Relaxed structures from a DFT study of the surface groups on fluorinated anatase TiO2(001), with 4.7 terminal F per nm²

They can include metastable forms, forms that only their symmetry keeps from distorting, and reference structures, such as a clean host or a free molecule. Many lattices were held, and may come from another functional. Learned potentials proposed many of the starting structures, and made any amorphous part.

A slab (12 F, 66 O and 36 Ti atoms), relaxed in r2SCAN+rVV10 with the first 57 atoms held:
114
Lattice="11.3252 0 0 0 11.3252 0 0 0 20" pbc="T T F"
F 3.768 4.335 4.758
F 7.544 4.325 4.75
F 11.319 4.337 4.759
F 3.769 6.906 4.758
F 7.546 6.896 4.766
F 11.319 6.907 4.758
O 3.77 1.609 5.57
O 7.545 1.607 5.571
O 11.318 1.609 5.569
O 3.769 9.633 5.569
O 7.543 9.63 5.567
O 11.322 9.633 5.568
Ti 3.769 3.296 6.157
Ti 7.545 3.295 6.155
Ti 11.319 3.296 6.157
Ti 3.769 7.946 6.157
Ti 7.545 7.944 6.158
Ti 11.32 7.946 6.156
Ti 3.769 11.283 6.34
Ti 7.544 11.28 6.34
Ti 11.319 11.283 6.339
O 1.882 3.5 6.608
O 5.658 3.503 6.607
O 9.432 3.503 6.607
O 1.882 7.74 6.608
O 5.657 7.74 6.608
O 9.433 7.743 6.609
O 1.882 11.284 6.699
O 5.657 11.283 6.699
O 9.432 11.28 6.699
O 3.77 3.715 8.133
O 7.545 3.715 8.133
O 11.32 3.714 8.133
O 3.77 7.529 8.134
O 7.545 7.529 8.134
O 11.32 7.528 8.134
O 3.769 11.283 8.254
O 7.545 11.282 8.254
O 11.319 11.285 8.254
Ti 1.884 3.74 8.563
Ti 5.659 3.74 8.563
Ti 9.433 3.74 8.563
Ti 1.882 7.504 8.564
Ti 5.657 7.505 8.564
Ti 9.433 7.505 8.563
Ti 1.882 11.285 8.649
Ti 5.657 11.286 8.649
Ti 9.432 11.286 8.649
O 1.882 1.847 9.02
O 5.657 1.847 9.02
O 9.431 1.847 9.02
O 1.883 5.622 8.979
O 5.657 5.622 8.979
O 9.433 5.622 8.979
O 1.881 9.396 9.021
O 5.657 9.396 9.021
O 9.433 9.396 9.022
O 1.883 3.742 10.555
O 5.658 3.742 10.554
O 9.432 3.742 10.554
O 1.883 7.501 10.598
O 5.658 7.501 10.598
O 9.433 7.501 10.598
O 1.883 11.287 10.605
O 5.659 11.287 10.606
O 9.433 11.287 10.606
Ti 1.883 1.866 10.948
Ti 5.658 1.867 10.948
Ti 9.433 1.866 10.948
Ti 1.882 5.626 11.017
Ti 5.657 5.626 11.017
Ti 9.433 5.625 11.017
Ti 1.882 9.373 11.032
Ti 5.658 9.373 11.032
Ti 9.432 9.373 11.032
O 3.77 1.863 11.343
O 7.545 1.864 11.343
O 11.32 1.863 11.343
O 3.77 5.598 11.445
O 7.545 5.598 11.445
O 11.32 5.598 11.445
O 3.77 9.402 11.462
O 7.545 9.401 11.463
O 11.32 9.401 11.463
O 1.883 1.871 12.899
O 5.658 1.871 12.899
O 9.433 1.872 12.899
O 1.883 5.401 12.969
O 5.658 5.4 12.969
O 9.433 5.401 12.969
O 1.882 9.618 12.989
O 5.658 9.617 12.99
O 9.433 9.616 12.99
Ti 3.771 1.861 13.255
Ti 7.546 1.861 13.256
Ti 11.321 1.861 13.256
Ti 3.77 5.196 13.423
Ti 7.545 5.196 13.423
Ti 11.32 5.196 13.423
Ti 3.77 9.837 13.437
Ti 7.545 9.837 13.438
Ti 11.32 9.837 13.438
O 3.771 0.204 14.01
O 7.546 0.204 14.01
O 11.32 0.204 14.01
O 3.77 3.515 14.025
O 7.545 3.516 14.025
O 11.321 3.516 14.025
F 3.77 6.252 14.808
F 7.545 6.254 14.807
F 11.321 6.252 14.809
F 3.769 8.82 14.85
F 7.545 8.821 14.852
F 11.322 8.819 14.85

A slab (12 F, 66 O and 36 Ti atoms), relaxed in rev-vdW-DF2 with the first 57 atoms held:
114
Lattice="11.3252 0 0 0 11.3252 0 0 0 20" pbc="T T F"
F 3.768 4.335 4.758
F 7.544 4.325 4.75
F 11.319 4.337 4.759
F 3.769 6.906 4.758
F 7.546 6.896 4.766
F 11.319 6.907 4.758
O 3.77 1.609 5.57
O 7.545 1.607 5.571
O 11.318 1.609 5.569
O 3.769 9.633 5.569
O 7.543 9.63 5.567
O 11.322 9.633 5.568
Ti 3.769 3.296 6.157
Ti 7.545 3.295 6.155
Ti 11.319 3.296 6.157
Ti 3.769 7.946 6.157
Ti 7.545 7.944 6.158
Ti 11.32 7.946 6.156
Ti 3.769 11.283 6.34
Ti 7.544 11.28 6.34
Ti 11.319 11.283 6.339
O 1.882 3.5 6.608
O 5.658 3.503 6.607
O 9.432 3.503 6.607
O 1.882 7.74 6.608
O 5.657 7.74 6.608
O 9.433 7.743 6.609
O 1.882 11.284 6.699
O 5.657 11.283 6.699
O 9.432 11.28 6.699
O 3.77 3.715 8.133
O 7.545 3.715 8.133
O 11.32 3.714 8.133
O 3.77 7.529 8.134
O 7.545 7.529 8.134
O 11.32 7.528 8.134
O 3.769 11.283 8.254
O 7.545 11.282 8.254
O 11.319 11.285 8.254
Ti 1.884 3.74 8.563
Ti 5.659 3.74 8.563
Ti 9.433 3.74 8.563
Ti 1.882 7.504 8.564
Ti 5.657 7.505 8.564
Ti 9.433 7.505 8.563
Ti 1.882 11.285 8.649
Ti 5.657 11.286 8.649
Ti 9.432 11.286 8.649
O 1.882 1.847 9.02
O 5.657 1.847 9.02
O 9.431 1.847 9.02
O 1.883 5.622 8.979
O 5.657 5.622 8.979
O 9.433 5.622 8.979
O 1.881 9.396 9.021
O 5.657 9.396 9.021
O 9.433 9.396 9.022
O 1.883 3.744 10.568
O 5.659 3.744 10.568
O 9.434 3.744 10.568
O 1.882 7.501 10.612
O 5.657 7.501 10.613
O 9.433 7.501 10.613
O 1.883 11.285 10.62
O 5.658 11.285 10.62
O 9.433 11.285 10.62
Ti 1.882 1.866 10.962
Ti 5.658 1.866 10.962
Ti 9.432 1.866 10.961
Ti 1.883 5.626 11.039
Ti 5.658 5.626 11.039
Ti 9.433 5.626 11.039
Ti 1.882 9.374 11.058
Ti 5.657 9.374 11.058
Ti 9.433 9.374 11.058
O 3.77 1.864 11.366
O 7.545 1.863 11.367
O 11.32 1.864 11.367
O 3.77 5.597 11.48
O 7.546 5.598 11.48
O 11.321 5.597 11.48
O 3.77 9.404 11.502
O 7.545 9.403 11.502
O 11.32 9.403 11.502
O 1.882 1.873 12.928
O 5.657 1.873 12.928
O 9.433 1.874 12.928
O 1.883 5.41 13.008
O 5.658 5.41 13.008
O 9.433 5.41 13.008
O 1.883 9.598 13.035
O 5.658 9.599 13.035
O 9.433 9.599 13.035
Ti 3.77 1.863 13.291
Ti 7.545 1.863 13.292
Ti 11.32 1.863 13.292
Ti 3.771 5.203 13.476
Ti 7.546 5.202 13.476
Ti 11.321 5.203 13.477
Ti 3.77 9.828 13.499
Ti 7.545 9.829 13.499
Ti 11.32 9.828 13.499
O 3.769 0.205 14.063
O 7.545 0.205 14.064
O 11.319 0.205 14.064
O 3.77 3.515 14.082
O 7.545 3.515 14.082
O 11.32 3.515 14.082
F 3.771 6.257 14.876
F 7.545 6.257 14.876
F 11.321 6.256 14.876
F 3.77 8.839 14.945
F 7.545 8.838 14.944
F 11.32 8.838 14.945

A slab (12 F, 66 O and 36 Ti atoms), relaxed in PBEsol with the first 57 atoms held:
114
Lattice="11.3252 0 0 0 11.3252 0 0 0 20" pbc="T T F"
F 3.768 4.335 4.758
F 7.544 4.325 4.75
F 11.319 4.337 4.759
F 3.769 6.906 4.758
F 7.546 6.896 4.766
F 11.319 6.907 4.758
O 3.77 1.609 5.57
O 7.545 1.607 5.571
O 11.318 1.609 5.569
O 3.769 9.633 5.569
O 7.543 9.63 5.567
O 11.322 9.633 5.568
Ti 3.769 3.296 6.157
Ti 7.545 3.295 6.155
Ti 11.319 3.296 6.157
Ti 3.769 7.946 6.157
Ti 7.545 7.944 6.158
Ti 11.32 7.946 6.156
Ti 3.769 11.283 6.34
Ti 7.544 11.28 6.34
Ti 11.319 11.283 6.339
O 1.882 3.5 6.608
O 5.658 3.503 6.607
O 9.432 3.503 6.607
O 1.882 7.74 6.608
O 5.657 7.74 6.608
O 9.433 7.743 6.609
O 1.882 11.284 6.699
O 5.657 11.283 6.699
O 9.432 11.28 6.699
O 3.77 3.715 8.133
O 7.545 3.715 8.133
O 11.32 3.714 8.133
O 3.77 7.529 8.134
O 7.545 7.529 8.134
O 11.32 7.528 8.134
O 3.769 11.283 8.254
O 7.545 11.282 8.254
O 11.319 11.285 8.254
Ti 1.884 3.74 8.563
Ti 5.659 3.74 8.563
Ti 9.433 3.74 8.563
Ti 1.882 7.504 8.564
Ti 5.657 7.505 8.564
Ti 9.433 7.505 8.563
Ti 1.882 11.285 8.649
Ti 5.657 11.286 8.649
Ti 9.432 11.286 8.649
O 1.882 1.847 9.02
O 5.657 1.847 9.02
O 9.431 1.847 9.02
O 1.883 5.622 8.979
O 5.657 5.622 8.979
O 9.433 5.622 8.979
O 1.881 9.396 9.021
O 5.657 9.396 9.021
O 9.433 9.396 9.022
O 1.883 3.743 10.551
O 5.656 3.743 10.551
O 9.431 3.742 10.551
O 1.882 7.501 10.596
O 5.656 7.502 10.597
O 9.433 7.501 10.597
O 1.88 11.287 10.603
O 5.658 11.287 10.603
O 9.433 11.286 10.603
Ti 1.882 1.866 10.945
Ti 5.657 1.866 10.944
Ti 9.432 1.866 10.944
Ti 1.882 5.625 11.014
Ti 5.657 5.625 11.014
Ti 9.432 5.625 11.014
Ti 1.882 9.374 11.032
Ti 5.657 9.374 11.032
Ti 9.432 9.373 11.032
O 3.769 1.863 11.337
O 7.544 1.864 11.337
O 11.319 1.862 11.337
O 3.77 5.602 11.446
O 7.545 5.602 11.446
O 11.32 5.604 11.446
O 3.769 9.397 11.466
O 7.545 9.399 11.466
O 11.319 9.397 11.466
O 1.883 1.871 12.897
O 5.658 1.869 12.896
O 9.433 1.872 12.897
O 1.882 5.384 12.964
O 5.657 5.382 12.963
O 9.432 5.383 12.963
O 1.882 9.634 12.986
O 5.657 9.634 12.986
O 9.432 9.633 12.987
Ti 3.77 1.861 13.245
Ti 7.545 1.861 13.245
Ti 11.32 1.861 13.245
Ti 3.77 5.185 13.416
Ti 7.544 5.185 13.416
Ti 11.32 5.185 13.416
Ti 3.77 9.847 13.434
Ti 7.544 9.847 13.434
Ti 11.32 9.847 13.434
O 3.771 0.211 14.013
O 7.543 0.211 14.013
O 11.32 0.211 14.013
O 3.769 3.508 14.026
O 7.547 3.508 14.026
O 11.32 3.508 14.026
F 3.769 6.241 14.801
F 7.544 6.243 14.799
F 11.32 6.242 14.8
F 3.771 8.831 14.848
F 11.32 8.833 14.849
F 7.545 8.834 14.851
